Relaxed structures: β-Al0.75In0.25GaO3/β-Ga2O3 on β-Al0.25In0.25Ga1.5O3(−201)

Each layer is strained to the substrate's lattice, and an alloy is one ordered cell. In a superlattice, the layers' middles were held while the interfaces relaxed.

A superlattice of the two layers (Al9Ga36In3O72), relaxed in r2SCAN:
120
Lattice="14.9272 0 0 0 3.07 0 5.9546 0 27.8409" pbc="T T T"
Ga 2.245 1.535 0.013
O 13.219 0 0.952
O 10.95 1.535 0.961
O 3.191 0 1.063
O 5.849 1.535 1.138
O 0.765 1.535 1.242
O 8.445 0 1.254
Ga 7.544 1.535 1.749
Ga 14.852 0 1.803
Ga 11.177 1.535 2.817
Ga 3.403 0 2.922
O 10.308 0 3.346
O 2.527 1.535 3.458
O 7.42 1.535 3.603
O 5.056 0 3.719
O 15.083 0 3.659
O 12.788 1.535 3.691
In 8.581 0 4.615
Al 13.442 0 4.643
Al 1.113 1.535 4.628
Al 5.728 1.535 4.636
O 1.769 0 5.601
O 14.395 1.535 5.586
O 6.645 0 5.658
O 11.995 0 5.848
O 4.301 1.535 5.836
O 9.379 1.535 5.764
Ga 3.444 0 6.397
Ga 11.088 1.535 6.354
Ga 14.669 1.535 7.438
Ga 6.885 0 7.519
O 13.807 0 7.982
O 6.026 1.535 8.085
O 10.929 1.535 8.216
O 3.654 0 8.272
O 8.541 0 8.339
O 16.276 1.535 8.325
Al 9.22 1.535 9.247
Al 2.012 0 9.257
In 12.101 0 9.266
Al 4.616 1.535 9.284
O 5.28 0 10.22
O 10.163 0 10.29
O 2.956 1.535 10.255
O 12.906 1.535 10.427
O 15.491 0 10.461
O 7.812 1.535 10.485
Ga 6.942 0 11.03
Ga 14.623 1.535 11.037
Ga 10.454 0 12.149
Ga 3.071 1.535 12.135
O 17.108 0 12.68
O 9.593 1.535 12.708
O 7.053 0 12.911
O 14.573 1.535 12.911
O 12.132 0 12.958
O 4.716 1.535 12.961
Al 5.391 0 13.888
Ga 15.582 0 13.924
Ga 8.091 1.535 13.926
Al 12.837 1.535 13.853
O 8.803 0 14.915
O 13.798 0 14.874
O 6.329 1.535 14.899
O 16.294 1.535 14.906
O 3.939 0 15.086
O 11.395 1.535 15.088
Ga 10.512 0 15.632
Ga 17.989 1.535 15.64
Ga 13.949 0 16.743
Ga 6.492 1.535 16.763
O 5.635 0 17.326
O 13.101 1.535 17.32
O 10.613 0 17.515
O 15.623 0 17.528
O 8.163 1.535 17.538
O 18.077 1.535 17.517
Ga 8.862 0 18.509
Ga 16.318 1.535 18.506
Ga 4.133 0 18.562
Ga 11.597 1.535 18.562
O 12.283 0 19.552
O 17.309 0 19.556
O 4.819 1.535 19.552
O 9.845 1.535 19.556
O 7.357 0 19.766
O 14.821 1.535 19.766
Ga 13.956 0 20.315
Ga 6.493 1.535 20.315
Ga 17.428 0 21.423
Ga 9.964 1.535 21.423
O 9.099 0 21.971
O 16.563 1.535 21.971
O 14.075 0 22.181
O 19.101 0 22.186
O 6.611 1.535 22.181
O 11.638 1.535 22.186
Ga 7.573 0 23.19
Ga 12.324 0 23.176
Ga 15.059 1.535 23.184
Ga 19.787 1.535 23.176
O 5.823 0 24.206
O 15.73 0 24.214
O 8.252 1.535 24.173
O 13.321 1.535 24.167
O 10.826 0 24.431
O 18.269 1.535 24.396
Ga 9.919 1.535 24.905
Ga 17.415 0 24.964
Ga 13.597 1.535 26.004
Ga 5.891 0 26.073
O 12.757 0 26.556
O 19.958 1.535 26.63
O 17.63 0 26.822
O 9.921 1.535 26.761
O 15.231 1.535 26.833
O 7.542 0 26.854
In 11.042 0 27.808
Ga 15.896 0 27.831
Al 18.542 1.535 27.821
